Relaxed structures: amorphous Co89B6Nb5

A learned potential made each cell by melting and quenching, and DFT then relaxed it at 0 K.

A cell of the glass, with its volume free (6 B, 89 Co and 5 Nb atoms), relaxed in r2SCAN:
100
Lattice="10.3147 0 0 0 10.3147 0 0 0 10.3147" pbc="T T T"
Co 5.712 4.944 0
Co 10.226 5.477 0.046
Co 0.107 2.912 0.198
Co 5.967 0.885 0.34
Co 8.272 1.374 0.386
Co 4.098 3.177 0.438
Co 4.503 7.161 0.398
Co 0.598 8.669 0.689
Co 4.683 9.402 0.912
Co 6.743 7.518 0.961
Co 8.073 5.405 1.081
Co 2.122 2.208 1.273
Co 6.499 3.061 1.251
Co 8.325 9.363 1.35
Co 3.478 5.364 1.47
Co 2.427 10.246 1.471
Co 9.321 7.306 1.771
Co 2.81 7.994 1.786
Co 1.169 4.216 1.943
Nb 10.217 0.852 1.99
Co 1.2 6.471 2.082
Co 8.844 3.237 2.189
B 4.813 3.909 2.153
Co 4.626 1.379 2.296
B 9.778 5.206 2.329
Co 7.281 1.088 2.437
Co 6.226 5.354 2.378
Co 6.276 9.384 2.58
Co 5.005 7.326 2.784
B 3.134 6.511 3.119
Co 7.446 7.289 3.145
Co 3.159 3.208 3.226
Co 0.799 8.992 3.178
Co 2.138 1.059 3.525
Nb 3.84 9.485 3.607
Co 4.403 5.122 3.83
Co 8.338 5.158 3.786
Co 8.608 9.406 3.794
Nb 6.185 3.043 3.885
B 1.947 7.531 3.949
Nb 0.509 3.189 4.029
Co 10.233 6.793 3.967
Co 8.682 1.622 4.069
Co 2.004 5.319 4.32
Co 6.449 0.331 4.683
Co 0.206 0.507 4.759
Co 4.263 1.43 4.793
Co 6.158 8.256 4.905
Co 6.213 5.883 5.021
Co 3.728 7.322 4.974
Co 8.22 3.414 5.299
Co 8.421 7.151 5.251
Co 2.034 9.324 5.431
Co 4.076 3.618 5.564
B 7.924 9.149 5.703
Co 0.005 5.078 5.791
Co 10.041 8.742 5.753
Co 2.087 1.512 5.883
Co 1.341 7.025 5.938
Co 4.238 9.406 6.234
B 5.304 0.681 6.341
Co 8.4 0.82 6.285
Co 6.256 2.304 6.436
Co 10.176 2.493 6.423
Co 1.883 3.825 6.467
Co 8.2 5.274 6.549
Co 3.452 5.608 6.46
Co 5.137 7.258 6.911
Co 6.508 9.5 7.033
Co 0.448 0.252 7.232
Co 3.895 1.991 7.275
Nb 5.842 4.697 7.338
Co 7.411 7.342 7.297
Co 2.835 7.868 7.495
Co 8.02 3.152 7.645
Co 9.796 6.744 7.623
Co 8.793 9.152 7.685
Co 2.664 10.277 7.855
Co 1.584 5.721 8.003
Co 10.151 4.178 8.23
Co 5.195 0.516 8.4
Co 1.684 2.406 8.409
Co 7.462 1.004 8.475
Co 3.689 3.909 8.46
Co 0.779 8.496 8.481
Co 9.662 1.758 8.634
Co 3.884 6.149 8.804
Co 4.769 8.639 8.756
Co 8.088 5.494 8.857
Co 5.848 2.772 9.092
Co 6.233 6.835 9.121
Co 6.979 9.259 9.583
Co 8.754 7.592 9.736
Co 9.419 9.969 9.677
Co 1.218 0.558 9.803
Co 2.769 8.953 9.844
Co 3.57 1.114 9.908
Co 8.189 3.538 9.957
Co 2.032 4.312 10.013
Co 1.949 6.769 10.068

A cell of the glass, with its volume free (6 B, 89 Co and 5 Nb atoms), relaxed in r2SCAN:
100
Lattice="10.3117 0 0 0 10.3117 0 0 0 10.3117" pbc="T T T"
Co 2.253 1.276 0.097
Co 1.484 9.021 0.082
Co 5.442 9.352 0.134
Co 7.011 1.26 0.238
Co 6.488 5.304 0.401
Co 4.522 1.582 0.562
Co 0.131 6.854 0.573
B 5.063 3.645 0.914
Co 2.6 6.953 0.874
Co 7.578 7.522 1.06
Co 0.798 3.032 1.216
Co 3.125 3.518 1.187
Co 5.039 7.173 1.201
Nb 8.862 4.84 1.254
Co 9.608 8.859 1.288
Co 7.595 9.785 1.424
Co 6.907 3.26 1.645
Nb 3.366 9.513 1.723
Co 0.906 0.389 1.792
B 5.488 0.366 1.808
Co 1.306 5.281 1.932
Nb 9.054 1.805 1.979
Co 4.683 5.056 2.318
Co 2.695 1.762 2.601
Co 6.867 5.972 2.635
Co 1.111 8.123 2.555
Co 5.706 8.814 2.673
Co 4.907 2.551 2.899
Co 9.353 6.559 3.003
Co 3.12 6.789 3.093
Co 6.908 0.674 3.195
Co 10.291 3.989 3.397
Co 7.907 8.398 3.417
Co 9.708 9.966 3.431
B 6.89 2.738 3.614
Co 2.85 4.104 3.642
Co 8.059 4.338 3.804
Co 4.523 0.362 3.869
Co 2.039 10.224 3.886
Co 5.287 6.912 3.995
Co 0.824 1.928 4.111
Co 1.093 6.076 4.092
Co 8.631 1.981 4.304
Co 3.869 8.608 4.679
Nb 5.457 4.367 4.797
Co 7.46 6.601 4.862
Co 1.64 8.209 4.913
Co 6.094 1.618 5.147
Co 3.27 2.009 5.057
Co 9.625 7.854 5.097
Co 6.11 9.04 5.15
Co 8.188 10.005 5.22
B 9.642 3.35 5.334
Co 1.334 4.105 5.426
Co 9.474 5.411 5.42
Co 3.384 6.058 5.357
Co 0.144 0 5.589
Co 7.484 3.444 6.11
Co 2.309 10.17 6.336
Co 4.545 0.243 6.379
Co 9.059 1.672 6.433
Co 1.341 6.362 6.409
Co 5.368 6.917 6.424
Co 3.47 3.92 6.458
Co 1.054 2.139 6.64
Co 7.457 5.621 6.945
Co 6.852 0.318 6.986
Co 3.167 8.064 6.986
Co 5.37 2.563 7.12
Nb 7.848 8.082 7.072
Co 0.527 8.495 7.089
Co 9.625 3.76 7.417
Co 9.707 6.253 7.617
Co 3.051 1.709 7.694
Co 9.122 10.159 7.722
Co 1.59 4.48 7.777
Co 5.462 4.795 7.815
Co 5.401 8.901 7.829
Co 3.47 5.904 7.907
B 9.808 1.734 8.347
Co 7.692 1.998 8.3
Co 1.093 0.31 8.389
B 2 8.822 8.463
Co 5.449 0.945 8.76
Co 1.429 6.918 8.843
Co 7.796 4.472 8.869
Co 6.029 7.01 9.041
Co 3.495 10.087 9.03
Co 3.656 3.371 9.067
Co 1.013 2.712 9.158
Co 9.815 8.44 9.168
Co 7.497 9.35 9.304
Co 8.324 6.674 9.437
Co 3.721 7.8 9.401
Co 5.997 3.193 9.533
Co 10.163 4.889 9.486
Co 9.004 2.792 10.002
Co 2.04 4.931 10.046
Co 9.664 0.428 10.104
Co 4.312 5.376 10.104

A cell of the glass, with its volume free (6 B, 89 Co and 5 Nb atoms), relaxed in r2SCAN:
100
Lattice="10.2925 0 0 0 10.2925 0 0 0 10.2925" pbc="T T T"
Co 0 1.802 0.049
Co 6.64 2.563 0.148
Co 0.844 4.137 0.074
Co 7.209 5.247 0.124
Co 3.12 6.603 0.066
Co 8.202 0.693 0.171
Co 6.777 8.666 0.351
Co 3.161 4.382 0.832
Co 5.461 6.828 0.983
Co 1.831 0.386 1.101
Co 5.98 0.412 1.164
Co 5.369 4.359 1.211
Co 9.25 5.296 1.283
Co 4.198 9.066 1.406
Co 8.423 2.937 1.516
Co 1.964 8.095 1.525
Nb 4.084 1.905 1.689
Co 1.361 5.663 1.833
Co 10.042 7.44 1.851
Co 8.478 9.305 1.901
Co 1.655 2.904 2.039
B 7.289 4.654 2.087
Co 7.703 6.842 2.227
Co 9.97 1.305 2.362
Co 3.601 6.312 2.428
Co 6.286 8.672 2.689
Co 7.541 0.913 2.813
Co 0.392 9.424 2.795
Co 6.293 2.932 2.869
Co 10.067 3.956 2.866
Co 5.778 5.748 3.134
Co 2.704 9.826 3.128
Co 4.058 3.984 3.254
Co 5.083 0.439 3.606
Co 1.885 7.353 3.742
Co 9.998 6.194 3.803
Co 2.655 1.826 3.93
Co 4.341 8.254 3.911
Co 7.937 5.083 4.002
Co 8.762 8.177 4.024
Co 8.487 2.836 4.087
Nb 1.862 4.727 4.123
B 1.111 0.494 4.192
Co 0.485 2.408 4.446
Co 9.202 0.366 4.596
Co 6.541 7.236 4.788
Co 6.964 9.543 4.766
Co 6.809 1.695 5.035
Co 5.853 4.131 4.976
Co 4.29 6.077 4.982
Co 0.757 8.996 5.042
Co 4.45 2.257 5.186
B 3.703 4.1 5.294
Co 3.084 10.137 5.386
Co 9.976 4.439 5.638
Co 8.58 6.456 5.837
Co 2.774 7.795 5.872
B 4.689 8.437 5.923
Co 0.635 6.782 5.968
Co 5.257 0.195 6.146
Co 1.092 0.94 6.285
Co 9.288 2.077 6.311
Co 2.05 3.217 6.257
Co 7.709 3.886 6.321
Co 9.027 8.831 6.332
Co 2.511 5.478 6.52
Co 6.37 5.83 6.722
Co 7.664 0.372 6.766
Co 4.52 4.224 7.124
Co 6.279 8.518 7.083
Co 6.006 2.287 7.166
Co 1.227 9.065 7.326
Co 4.413 6.859 7.463
B 7.914 7.432 7.511
Nb 3.486 1.652 7.558
B 9.318 3.751 7.557
Co 3.688 9.307 7.657
Co 0.528 5.113 7.921
Co 9.709 0.355 8.057
Co 8.457 5.563 8.121
Co 9.936 7.465 8.077
Co 0.642 2.654 8.158
Co 2.096 7.042 8.181
Co 8.164 2.1 8.464
Co 6.631 4.075 8.501
Co 2.663 4.415 8.69
Co 8.056 9.077 8.706
Nb 5.99 0.34 8.769
Co 1.627 0.508 8.838
Co 6.545 6.938 8.926
Co 4.814 5.362 9.328
Co 4.613 2.94 9.398
Co 4.712 8.25 9.443
Co 9.016 3.868 9.617
Co 2.409 8.811 9.706
Co 3.829 0.398 9.903
Co 2.381 2.388 10.002
Co 0.672 6.53 10.017
Co 8.625 7.188 10.15
Nb 10.225 9.295 10.275

A cell of the glass, with its volume free (6 B, 89 Co and 5 Nb atoms), relaxed in r2SCAN:
100
Lattice="10.3012 0 0 0 10.3012 0 0 0 10.3012" pbc="T T T"
Co 0.078 0.504 0.104
Co 5.221 3.68 0.12
Co 3.978 5.771 0.053
Co 8.228 6.896 0.232
Co 9.022 2.746 0.256
Co 1.499 5.658 0.304
Co 0.13 8.204 0.324
Co 7.756 0.882 0.617
Co 5.528 1.431 0.559
Co 4.09 8.046 0.577
Co 7.437 4.396 0.663
Co 9.66 5.13 0.74
Co 2.146 9.462 0.726
Co 0.998 3.204 1.198
Co 6.018 9.465 1.225
Co 3.625 2.515 1.502
Co 6.208 7.047 1.48
Co 3.967 0.127 1.715
Co 8.388 9.072 1.71
Co 1.636 1.131 2.007
Co 2.92 4.656 1.993
B 4.206 6.404 1.972
Co 5.55 4.907 2.074
Nb 2.044 7.279 2.199
Co 9.398 1.195 2.277
Co 6.749 2.773 2.3
Co 9.732 7.144 2.301
Co 0.313 9.453 2.323
Co 9.019 3.61 2.523
Co 7.902 5.744 2.588
B 5.091 1.589 2.835
Co 0.649 5.062 2.836
Co 7.064 0.535 2.971
Co 4.511 8.165 2.951
Co 2.482 9.583 3.288
Co 6.871 8.388 3.369
Co 4.637 3.521 3.527
Co 0.766 2.704 3.569
Co 3.138 1.659 3.773
Co 3.804 5.936 3.935
Co 5.016 10.189 4
Co 6.085 6.268 4.139
Co 8.912 9.424 4.116
Co 0.648 0.466 4.319
Co 7.225 4.246 4.347
Co 2.503 3.932 4.422
Co 0.567 8.159 4.353
Co 9.144 6.442 4.49
Nb 8.542 1.906 4.616
Co 5.909 2.031 4.866
Co 9.692 4.187 4.859
Co 1.322 5.922 4.887
Co 2.779 7.92 4.882
Co 5.018 8.217 5.332
Co 3.158 0.047 5.403
Co 6.99 9.984 5.409
Co 4.926 4.308 5.592
Co 7.394 7.691 5.572
Co 1.171 2.15 5.938
Co 3.657 2.305 6.227
Co 9.514 8.2 6.255
Co 1.217 9.611 6.315
Co 9.375 0.334 6.378
Co 3.578 6.198 6.368
Co 8.407 5.665 6.586
Co 5.951 6.19 6.628
Co 5.081 0.39 6.744
Co 2.416 4.186 6.71
Co 7.003 3.85 6.783
Co 1.383 7.317 6.828
Co 0.311 4.996 6.883
Co 7.261 1.436 6.953
B 5.519 2.519 6.974
Co 9.276 2.883 6.984
Co 3.415 8.639 7.115
Co 5.992 8.666 7.385
B 7.949 9.665 7.508
Co 2.855 0.511 7.673
Co 0.704 1.14 8.01
B 2.591 2.488 8.033
Co 4.574 4.319 7.962
Co 7.961 7.585 8.006
Co 10.224 9.142 8.321
Co 2.427 5.689 8.447
Co 4.422 7.103 8.488
Co 8.781 1.124 8.694
Co 4.528 1.961 8.718
Nb 10.165 6.568 8.72
Co 8.638 4.479 8.761
Co 6.422 0.27 8.926
Co 6.899 2.75 9.037
Nb 0.626 3.45 8.955
Nb 6.465 5.635 9.056
B 1.65 9.919 9.123
Co 2.175 7.914 9.217
Co 4.185 9.766 9.306
Co 6.197 8.16 9.65
Co 8.323 9.209 9.71
Co 2.946 3.695 9.783
Co 2.398 1.378 9.973
